Relaxed point defects in WN2Mg (R3m)

Each is one defect in a periodic cell, named by the atoms that it adds and removes. Nearby atoms may have rearranged, and its site needn't be the most stable one. Unless it was free, the lattice is the bulk crystal's, which may come from another functional.

One interstitial H atom (HMg13N26W13), relaxed in r2SCAN with the lattice free:
53
Lattice="-4.37 -4.205 5.3672 -5.8266 1.682 -5.3672 1.4567 -5.887 -5.3672" pbc="T T T"
N -5.82 -6.758 -6.708
N -4.341 -4.188 -6.708
N -1.451 -4.204 -6.691
N -5.823 -1.671 -6.701
H -5.823 -5.046 -5.454
W -7.336 -5.922 -5.386
W -4.307 -5.919 -5.386
W -1.451 -5.888 -5.384
W -2.9 -3.357 -5.385
W -5.824 -3.298 -5.386
W -4.365 -0.838 -5.384
N -8.745 -6.733 -4.074
N -5.822 -6.745 -4.076
N -2.901 -6.735 -4.074
N 0.004 -6.728 -4.081
N -7.294 -4.198 -4.076
N -4.352 -4.196 -4.076
N -1.453 -4.202 -4.082
N -5.821 -1.672 -4.074
N -2.907 -1.682 -4.081
N -4.363 0.839 -4.082
Mg -7.276 -7.572 -2.762
Mg -4.369 -7.573 -2.761
Mg -1.447 -7.572 -2.768
Mg -8.737 -5.042 -2.761
Mg -5.823 -5.046 -2.765
Mg -2.908 -5.042 -2.762
Mg -0.001 -5.05 -2.768
Mg -7.283 -2.525 -2.762
Mg -4.361 -2.525 -2.761
Mg -1.455 -2.52 -2.766
Mg -5.823 0.006 -2.768
Mg -2.905 0 -2.766
N -2.919 -8.417 -1.334
N -7.276 -5.886 -1.325
N -4.369 -5.885 -1.325
N -1.48 -5.875 -1.341
N -8.735 -3.367 -1.324
N -5.823 -3.368 -1.325
N -2.911 -3.364 -1.324
N -4.356 -0.847 -1.334
N -1.453 -0.841 -1.324
W -4.369 -7.571 -0.017
W -5.823 -5.046 -0.017
W -2.92 -5.042 -0.018
W -7.278 -2.535 -0.018
W -4.363 -2.526 -0.017
W -1.453 -2.522 -0.017
N -4.367 -5.886 1.286
N -5.823 -3.366 1.286
N -2.912 -3.366 1.286
Mg -4.368 -4.209 2.601
W -4.367 -4.207 5.35
